Relaxed crystal structures

La7Ni8InO16(O2)8 (P1), relaxed in r2SCAN+U:
{"group": "P1", "cell": {"a": 7.025, "b": 7.3, "c": 12.929, "alpha": 94.85, "beta": 94.01, "gamma": 111.51}, "sites": [["La", "1a", 0, 0, 0], ["La", "1a", 0.1038, 0.4983, 0.8818], ["La", "1a", 0.3367, 0.4571, 0.6401], ["La", "1a", 0.4535, 0.9721, 0.511], ["La", "1a", 0.5712, 0.4781, 0.3832], ["La", "1a", 0.7247, 0.9887, 0.2561], ["La", "1a", 0.8764, 0.4991, 0.136], ["Ni", "1a", 0.0704, 0.4616, 0.3919], ["Ni", "1a", 0.2238, 0.9887, 0.2579], ["Ni", "1a", 0.3783, 0.5139, 0.1278], ["Ni", "1a", 0.5147, 0.028, 0.9763], ["Ni", "1a", 0.6033, 0.5024, 0.8998], ["Ni", "1a", 0.7221, 0.9925, 0.76], ["Ni", "1a", 0.8417, 0.48, 0.619], ["Ni", "1a", 0.9332, 0.9494, 0.5427], ["In", "1a", 0.2222, 0.9285, 0.745], ["O", "1a", 0.0605, 0.7997, 0.4776], ["O", "1a", 0.0846, 0.6023, 0.7065], ["O", "1a", 0.1094, 0.1275, 0.3465], ["O", "1a", 0.1351, 0.3928, 0.0516], ["O", "1a", 0.184, 0.3197, 0.307], ["O", "1a", 0.1968, 0.0839, 0.6199], ["O", "1a", 0.2503, 0.884, 0.9004], ["O", "1a", 0.2655, 0.6581, 0.2122], ["O", "1a", 0.313, 0.5804, 0.4694], ["O", "1a", 0.3375, 0.8481, 0.1701], ["O", "1a", 0.3661, 0.4086, 0.8118], ["O", "1a", 0.3884, 0.175, 0.0444], ["O", "1a", 0.4617, 0.0915, 0.3393], ["O", "1a", 0.4708, 0.8557, 0.6792], ["O", "1a", 0.5052, 0.3795, 0.0409], ["O", "1a", 0.5127, 0.686, 0.9635], ["O", "1a", 0.58, 0.3396, 0.5454], ["O", "1a", 0.5883, 0.1415, 0.8299], ["O", "1a", 0.6105, 0.6101, 0.2156], ["O", "1a", 0.625, 0.8577, 0.9146], ["O", "1a", 0.7093, 0.3433, 0.8223], ["O", "1a", 0.7117, 0.8568, 0.4362], ["O", "1a", 0.7252, 0.639, 0.6843], ["O", "1a", 0.7375, 0.1211, 0.0822], ["O", "1a", 0.8223, 0.1194, 0.6054], ["O", "1a", 0.8383, 0.3651, 0.3045], ["O", "1a", 0.8553, 0.8405, 0.6881], ["O", "1a", 0.8685, 0.6292, 0.9733], ["O", "1a", 0.9411, 0.5951, 0.4782], ["O", "1a", 0.943, 0.2973, 0.5649], ["O", "1a", 0.9665, 0.1258, 0.8416], ["O", "1a", 0.9861, 0.8848, 0.1771]]}

La7Ni8InO16(O2)8 (P1), relaxed in r2SCAN+U:
{"group": "P1", "cell": {"a": 15.516, "b": 7.188, "c": 7.027, "alpha": 112.23, "beta": 57.59, "gamma": 96.25}, "sites": [["In", "1a", 0.0134, 0.9503, 0.0089], ["La", "1a", 0.2464, 0.9797, 0.9828], ["La", "1a", 0.4998, 0.9946, 0.9916], ["La", "1a", 0.7588, 0.0217, 0.0006], ["La", "1a", 0.1196, 0.4733, 0.0172], ["La", "1a", 0.376, 0.4851, 0.9759], ["La", "1a", 0.6265, 0.5107, 0.0034], ["La", "1a", 0.877, 0.5229, 0.0133], ["Ni", "1a", 0.0078, 0.0258, 0.5067], ["Ni", "1a", 0.2249, 0.9472, 0.4861], ["Ni", "1a", 0.4998, 0.991, 0.4892], ["Ni", "1a", 0.7619, 0.0296, 0.5012], ["Ni", "1a", 0.1355, 0.504, 0.4994], ["Ni", "1a", 0.3695, 0.4684, 0.4808], ["Ni", "1a", 0.6243, 0.5088, 0.5045], ["Ni", "1a", 0.8798, 0.5368, 0.5155], ["O", "1a", 0.9816, 0.4098, 0.5167], ["O", "1a", 0.1662, 0.3035, 0.5667], ["O", "1a", 0.4522, 0.3246, 0.5067], ["O", "1a", 0.7077, 0.3668, 0.5314], ["O", "1a", 0.0202, 0.84, 0.6221], ["O", "1a", 0.3026, 0.8042, 0.526], ["O", "1a", 0.5838, 0.8469, 0.5134], ["O", "1a", 0.8423, 0.8849, 0.5331], ["O", "1a", 0.0015, 0.1991, 0.3722], ["O", "1a", 0.15, 0.1063, 0.4518], ["O", "1a", 0.4123, 0.1297, 0.4674], ["O", "1a", 0.6776, 0.1654, 0.4704], ["O", "1a", 0.1227, 0.7351, 0.4486], ["O", "1a", 0.2829, 0.5972, 0.4473], ["O", "1a", 0.5412, 0.6549, 0.4794], ["O", "1a", 0.7974, 0.6948, 0.498], ["O", "1a", 0.1451, 0.0778, 0.8301], ["O", "1a", 0.4164, 0.0956, 0.8148], ["O", "1a", 0.6715, 0.1237, 0.8248], ["O", "1a", 0.907, 0.1738, 0.8204], ["O", "1a", 0.0506, 0.6277, 0.834], ["O", "1a", 0.2882, 0.5822, 0.8056], ["O", "1a", 0.5413, 0.6153, 0.8306], ["O", "1a", 0.7958, 0.6338, 0.8445], ["O", "1a", 0.8546, 0.9386, 0.1722], ["O", "1a", 0.079, 0.8538, 0.1789], ["O", "1a", 0.3275, 0.869, 0.1546], ["O", "1a", 0.5849, 0.8931, 0.1645], ["O", "1a", 0.9495, 0.4184, 0.1949], ["O", "1a", 0.2125, 0.3595, 0.1585], ["O", "1a", 0.4582, 0.3773, 0.1569], ["O", "1a", 0.7064, 0.403, 0.1801]]}
